Relaxed structures: GaP0.1875Sb0.8125/In0.25Al0.75P on In0.269Ga0.731As(001)

Each layer is strained to the substrate's lattice, and an alloy is one quasirandom cell.

Bulk GaP0.1875Sb0.8125, strained in its (001) plane (GaP0.1875Sb0.8125), relaxed in r2SCAN+rVV10:
{"group": "C2", "cell": {"a": 11.536, "b": 11.536, "c": 12.321, "beta": 90.0}, "sites": [["Ga", "4c", 0.1101, 0.1243, 0.8759], ["Ga", "4c", 0.116, 0.1169, 0.3641], ["Ga", "4c", 0.1166, 0.8845, 0.1355], ["Ga", "4c", 0.1175, 0.8862, 0.6381], ["Ga", "4c", 0.1176, 0.3628, 0.1113], ["Ga", "4c", 0.1258, 0.6262, 0.8778], ["Ga", "4c", 0.1269, 0.3737, 0.6217], ["Ga", "4c", 0.1277, 0.6254, 0.3757], ["P", "2a", 0, 0.2413, 0], ["P", "4c", 0.0006, 0.0042, 0.7539], ["Sb", "2a", 0, 0.7572, 0], ["Sb", "2b", 0, 0.2436, 0.5], ["Sb", "2b", 0, 0.7573, 0.5], ["Sb", "4c", 0.001, 0.4961, 0.2469], ["Sb", "4c", 0.2429, 0.0007, 0.4997], ["Sb", "4c", 0.2452, 0.9987, 0.0004], ["Sb", "4c", 0.2474, 0.25, 0.7532], ["Sb", "4c", 0.2474, 0.2507, 0.2471]]}

Bulk In0.25Al0.75P, strained in its (001) plane (12 Al, 4 In and 16 P atoms), relaxed in r2SCAN+rVV10:
32
Lattice="8.1572 0 0 0 8.1572 0 0 0 10.6864" pbc="T T T"
Al 4.123 4.093 0.642
Al 8.111 4.096 0.639
Al 4.129 8.142 0.644
In 8.104 8.137 0.64
P 2.038 4.078 1.827
P 2.138 0.001 1.911
P 6.116 4.091 2.027
P 6.016 8.149 2.112
In 2.054 2.06 3.367
Al 6.101 2.055 3.377
In 2.055 6.098 3.365
Al 6.102 6.105 3.368
P 8.048 6.119 4.739
P 4.176 2.048 4.792
P 8.059 2.039 4.765
P 4.189 6.108 4.767
Al 4.121 4.093 6.037
Al 8.108 4.094 6.031
Al 4.125 8.141 6.045
Al 8.111 8.142 6.038
P 2.046 4.177 7.232
P 2.038 8.059 7.26
P 6.119 -0.001 7.395
P 6.104 4.079 7.368
Al 2.056 6.101 8.645
In 2.061 2.054 8.654
Al 6.103 2.056 8.664
Al 6.106 6.101 8.661
P 8.15 6.017 9.907
P 8.051 2.139 9.993
P 4.093 6.116 9.991
P 4.192 2.039 10.078

A superlattice of the two layers (17 Al, 24 Ga, 7 In, 29 P and 19 Sb atoms), relaxed in r2SCAN:
96
Lattice="8.1572 0 0 0 8.1572 0 0 0 34.5408" pbc="T T T"
Ga 0.075 0.009 0.848
Ga 8.099 4.077 0.757
Ga 3.99 0.046 0.921
Ga 4.13 4.037 0.869
P 2.001 0.048 2.276
Sb 1.996 4.052 2.317
Sb 6.146 0.036 2.398
Sb 6.16 4.034 2.485
Ga 2.022 6.278 3.669
Ga 1.92 1.905 3.825
Ga 6.118 6.157 3.944
Ga 6.292 1.981 4.09
P 0.101 1.961 5.409
Sb 4.031 1.986 5.401
Sb 0.079 6.154 5.392
Sb 3.989 6.186 5.387
Ga 0.058 3.921 6.767
Ga 0.142 0.112 6.931
Ga 4.052 4.088 6.897
Ga 3.921 0.01 7.067
P 2 0.03 8.431
Sb 6.142 0.024 8.426
Sb 6.16 4.06 8.428
Sb 2.016 4.067 8.455
Ga 2.026 1.892 9.88
Ga 2.011 6.283 9.855
Ga 6.145 6.151 10.023
Ga 6.121 2.014 10.055
Sb 4.01 1.967 11.537
Sb 4.02 6.201 11.547
Sb 0.059 1.985 11.566
Sb 0.063 6.202 11.564
Ga 0.058 4.096 13.044
Ga 4.023 4.061 13.025
Ga 0.142 0.015 13.264
Ga 3.924 0.039 13.282
Sb 6.117 4.044 14.564
Sb 6.129 0.035 14.7
P 2.014 0.051 14.734
Sb 2.046 4.076 14.679
Ga 6.075 6.078 16.15
Ga 2.063 6.266 16.097
Ga 1.936 1.949 16.227
Ga 6.256 2.081 16.288
Sb 0 6.035 17.644
Sb 4.091 2.02 17.741
P 0.018 2.118 17.665
Sb 4.068 6.143 17.766
In 8.101 0.11 19.224
Al 8.152 3.933 19.21
Al 4.13 0.018 19.406
Al 4.082 4.06 19.353
P 2.004 4.033 20.517
P 2.096 0.018 20.592
P 6.15 4.033 20.64
P 6.065 0.023 20.784
In 2.014 6.091 22.012
Al 6.134 6.085 21.985
In 2.047 2.044 22.085
Al 6.112 2.054 22.068
P 4.193 6.096 23.371
P 8.035 6.107 23.412
P 4.184 2.045 23.472
P 8.054 2.037 23.466
Al 4.124 4.101 24.69
Al 8.106 4.093 24.712
Al 4.13 8.12 24.692
Al 8.106 8.131 24.712
P 2.052 4.178 25.894
P 2.044 8.05 25.919
P 6.099 4.081 26.031
P 6.114 8.147 26.056
In 2.063 2.052 27.318
Al 6.101 2.052 27.32
Al 2.057 6.096 27.308
Al 6.104 6.098 27.322
P 8.145 6.014 28.562
P 4.097 6.112 28.644
P 4.198 2.039 28.738
P 8.044 2.137 28.658
Al 4.134 4.097 29.985
Al 8.096 4.102 29.99
Al 4.128 8.134 29.977
In 8.098 8.127 29.99
P 2.042 4.089 31.139
P 2.145 8.146 31.241
P 6.107 4.105 31.407
P 6.001 8.133 31.453
Al 6.092 2.029 32.708
In 2.058 2.07 32.658
In 2.081 6.086 32.698
Al 6.083 6.129 32.766
P 8.073 2.021 34.042
P 4.157 2.039 34.1
P 8.084 6.142 34.068
P 4.159 6.118 34.189
